Relaxed point defects in SrGaZnCuS4 (I-4)

Each is one defect in a periodic cell, named by the atoms that it adds and removes. Nearby atoms may have rearranged, and its site needn't be the most stable one. Unless it was free, the lattice is the bulk crystal's, which may come from another functional.

P in place of one S atom (Cu6Ga6PS23Sr6Zn6, charge -1), relaxed in r2SCAN:
48
Lattice="-6.3425 0 8.2561 -6.3425 0 -8.2561 -3.1712 -9.5137 -4.1281" pbc="T T T"
Sr -9.482 -9.481 -12.241
P -8.135 -8.227 -9.615
Ga -9.462 -9.495 -8.305
Sr -6.319 -6.326 -8.221
S -10.847 -8.265 -6.952
S -8.241 -4.493 -6.952
Cu -9.515 -6.406 -6.244
Zn -6.407 -3.213 -6.185
S -11.402 -5.029 -5.575
S -7.647 -7.653 -5.438
S -5.053 -5.081 -5.424
S -7.696 -1.367 -5.355
Ga -12.663 -6.293 -4.19
Ga -6.327 -6.391 -4.103
Sr -9.573 -3.223 -4.126
Sr -3.228 -3.155 -4.142
S -11.249 -7.548 -2.955
S -7.629 -5.026 -2.835
S -5.081 -1.323 -2.759
S -5.079 -7.659 -2.747
Zn -9.465 -6.313 -2.057
Cu -12.71 -3.12 -2.128
Cu -6.415 -3.142 -2.089
Zn -9.543 0 -2.056
Zn -3.186 -0.009 -2.073
Cu -12.524 -9.196 -1.879
Zn -3.024 -6.372 -1.916
S -4.413 -4.505 -1.359
S -8.226 -8.209 -1.306
S -10.808 -4.482 -1.324
S -8.278 -1.862 -1.277
S -1.868 -1.821 -1.267
Sr -6.341 -0.016 -0.076
Ga -9.536 -9.506 -0.005
Sr -6.296 -6.36 -0.032
Ga -9.563 -3.187 0.031
Ga -3.176 -3.171 -0.017
S -10.819 -8.222 1.326
S -8.208 -4.491 1.283
S -4.509 -1.873 1.277
S -10.898 -1.978 1.366
Zn -6.388 -3.149 2.019
Cu -9.51 -6.341 2.108
Cu -3.158 -0.031 2.069
S -7.656 -7.651 2.84
S -7.695 -1.269 2.801
S -7.585 -4.948 5.354
S -5.057 -1.3 5.423

P in place of one S atom (Cu6Ga6PS23Sr6Zn6, charge +1), relaxed in r2SCAN:
48
Lattice="-6.3425 0 8.2561 -6.3425 0 -8.2561 -3.1712 -9.5137 -4.1281" pbc="T T T"
P -9.354 -7.965 -10.294
Ga -9.609 -9.373 -8.41
S -8.216 -4.519 -7.036
S -10.739 -8.231 -6.822
Zn -6.374 -9.46 -6.165
Cu -9.413 -6.341 -6.166
Zn -6.328 -3.31 -6.087
S -11.332 -5.156 -5.351
S -4.996 -5.149 -5.369
S -7.618 -7.656 -5.278
S -7.61 -1.582 -5.203
Ga -12.731 -6.44 -4.063
Ga -6.276 -6.396 -3.978
Sr -9.539 -3.311 -3.97
Sr -9.602 -9.364 -3.928
S -4.901 -1.07 -3.153
S -7.478 -4.978 -2.712
S -5.167 -8.001 -2.545
S -11.796 -7.804 -2.545
Cu -12.718 -2.946 -2.262
Cu -6.21 -2.77 -2.176
Zn -9.449 0 -2.012
Zn -2.929 -5.722 -1.82
Zn -9.287 -6.137 -1.728
S -1.968 -1.855 -1.384
S -8.319 -8.108 -1.334
S -10.774 -4.501 -1.28
S -4.602 -4.309 -1.303
S -8.155 -1.829 -1.278
Ga -9.544 -9.479 -0.044
Sr -12.645 -6.382 0.004
Ga -9.446 -3.169 0.01
Ga -3.197 -3.117 0.017
Sr -6.258 -6.403 0.082
S -10.907 -1.928 1.228
S -10.827 -8.221 1.317
S -8.18 -4.484 1.328
S -4.554 -1.884 1.302
Cu -9.423 -0.354 1.811
Cu -2.867 -0.543 1.904
Cu -9.48 -6.342 2.015
Zn -6.275 -3.296 2.204
S -7.615 -7.623 2.716
S -7.569 -1.39 2.803
Sr -9.513 -3.141 4.028
S -7.499 -4.814 5.358
S -4.983 -1.251 5.359
Sr -6.305 -0.072 7.902

P in place of one S atom (Cu13Ga13PS51Sr13Zn13, atomic moments summing to 0.7 μB), relaxed in r2SCAN:
104
Lattice="3.1712 -3.1712 12.3842 -9.5137 -9.5137 4.1281 12.6849 -6.3425 0" pbc="T T T"
S 8.203 -8.217 1.315
S 4.471 -4.449 1.337
S 1.86 -1.843 1.367
Cu 9.517 -6.34 2.042
Zn 6.334 -9.513 2.068
Cu 3.172 -6.332 2.08
Zn -0.032 -3.175 2.115
S 7.651 -11.387 2.781
S -1.285 -7.641 2.817
S 5.037 -7.641 2.819
S 1.304 -5.029 2.834
S 7.631 -5.03 2.816
S 11.349 -7.687 2.856
Sr 3.142 -15.84 4.142
Ga -0.002 -12.694 4.149
Ga 6.36 -12.664 4.125
Sr -3.151 -9.507 4.101
Sr 3.174 -9.521 4.134
Sr 9.488 -9.532 4.148
Ga 0.007 -6.34 4.142
Ga 6.333 -6.331 4.128
Sr 3.161 -3.159 4.172
S 5.089 -11.32 5.404
S -4.992 -7.623 5.414
S 7.642 -7.627 5.439
S -1.305 -5.042 5.445
S 5.031 -5.041 5.449
S 1.288 -13.992 5.469
S -1.305 -11.376 5.455
S 1.308 -7.649 5.452
Zn -3.169 -12.67 6.19
Cu 0.025 -9.526 6.198
Cu 6.361 -9.487 6.161
Zn 3.181 -6.352 6.222
Zn -3.157 -6.333 6.207
Zn 9.501 -6.341 6.216
Cu -0.012 -3.196 6.221
Zn 3.293 -12.734 6.27
Cu -6.395 -9.456 6.273
S -4.498 -10.785 6.932
S 1.915 -10.848 6.92
S 8.23 -10.802 6.949
S -1.86 -8.209 6.949
P 4.558 -14.547 7.025
S 4.479 -8.205 6.972
S 10.799 -8.211 6.972
S 1.872 -4.499 6.971
Ga 3.184 -15.876 8.248
Sr 0.026 -12.703 8.239
Sr 6.41 -12.622 8.335
Ga -3.177 -9.5 8.255
Ga 3.172 -9.524 8.259
Ga 9.511 -9.511 8.286
Sr -0.009 -6.342 8.282
Sr 6.338 -6.331 8.273
Ga 3.163 -3.171 8.266
S -1.868 -10.829 9.534
S 4.439 -17.191 9.631
S 1.85 -14.59 9.585
S 4.468 -10.802 9.607
S 10.809 -10.811 9.604
S -4.465 -8.221 9.602
S 1.86 -8.222 9.561
S 8.191 -8.214 9.591
S 4.469 -4.461 9.587
Zn 6.319 -15.862 10.299
Cu -3.177 -12.677 10.33
Cu 3.172 -12.731 10.276
Cu 9.514 -12.686 10.345
Zn -0.004 -9.529 10.314
Zn 12.676 -9.504 10.343
Cu 3.162 -6.345 10.336
Cu 9.502 -6.34 10.33
Zn 6.325 -9.493 10.353
S -1.314 -13.985 11.088
S 5.046 -13.993 11.086
S -5.049 -11.381 11.081
S 1.298 -11.394 11.056
S 7.638 -11.369 11.1
S -1.295 -7.655 11.074
S 5.031 -7.619 11.117
S 11.372 -7.635 11.084
S 1.293 -5.039 11.081
Sr 3.165 -15.86 12.378
Ga 0.001 -12.686 12.385
Ga 6.339 -12.688 12.403
Sr -3.177 -9.509 12.381
Sr 3.164 -9.524 12.377
Sr 9.512 -9.503 12.406
Ga -0.001 -6.349 12.394
Ga 6.34 -6.311 12.42
S 5.03 -17.728 13.711
S 1.303 -13.985 13.703
S 7.643 -13.988 13.712
S -1.308 -11.386 13.692
S 5.036 -11.384 13.711
S 1.307 -7.656 13.692
Cu 0.01 -9.524 14.44
Cu 6.343 -15.864 14.467
Zn -3.178 -12.672 14.457
Zn 3.179 -12.693 14.458
S 4.464 -14.562 15.212
S -1.876 -14.538 15.22
S -4.472 -10.813 15.225
